Relaxed crystal structures

CaSO4 (Cmcm), relaxed in PBE:
{"group": "Cmcm", "cell": {"a": 7.118, "b": 6.294, "c": 7.106}, "sites": [["Ca", "4c", 0, 0.1522, 0.25], ["S", "4c", 0, 0.6571, 0.25], ["O", "8f", 0, 0.1996, 0.5821], ["O", "8g", 0.1691, 0.5167, 0.25]]}

Be4O(SO4)3 (P-43m), relaxed in PBE:
{"group": "P-43m", "cell": {"a": 7.012}, "sites": [["O", "1a", 0, 0, 0], ["Be", "4e", 0.1457, 0.1457, 0.1457], ["S", "3d", 0.5, 0, 0], ["O", "12i", 0.1211, 0.1211, 0.3762]]}

B2O2S (R3), relaxed in PBE:
{"group": "R3", "cell": {"a": 15.087, "c": 4.586}, "sites": [["B", "9b", 0.1058, 0.0565, 0], ["B", "9b", 0.2956, 0.0527, -0.0067], ["S", "9b", 0.2433, 0.1385, 0.0507], ["O", "9b", 0.0567, 0.9509, -0.006], ["O", "9b", 0.2538, -0.027, 0.8033]]}

B4O5S (Cc), relaxed in PBE:
{"group": "Cc", "cell": {"a": 11.832, "b": 6.14, "c": 12.777, "beta": 113.35}, "sites": [["S", "4a", 0, 0.3143, 0], ["B", "4a", 0.0751, 0.3544, 0.155], ["B", "4a", 0.8712, 0.1425, -0.005], ["B", "4a", 0.9213, 0.1534, 0.2012], ["B", "4a", 0.2853, 0.4946, 0.2908], ["O", "4a", 0.0272, 0.2762, 0.2295], ["O", "4a", 0.853, 0.0866, 0.0913], ["O", "4a", 0.8884, 0.0968, 0.2892], ["O", "4a", 0.183, 0.4689, 0.1913], ["O", "4a", 0.2856, 0.428, 0.393]]}

B4O5S (C2), relaxed in PBE:
{"group": "I2", "cell": {"a": 9.526, "b": 12.236, "c": 10.839, "beta": 104.2}, "sites": [["S", "4c", 0.6841, 0.9755, 0.2215], ["B", "4c", 0.7978, 0.0984, 0.2454], ["B", "4c", 0.7375, 0.9184, 0.083], ["B", "4c", 0.9097, 0.0643, 0.0675], ["B", "4c", 0.8725, 0.2274, 0.4338], ["O", "4c", 0.8917, 0.1229, 0.1714], ["O", "4c", 0.8359, 0.9686, 0.0277], ["O", "4c", 0.7824, 0.1699, 0.3379], ["O", "4c", 0.6732, 0.8251, 0.0278], ["O", "2a", 0, 0.1072, 0], ["O", "2b", 0, 0.1808, 0.5]]}
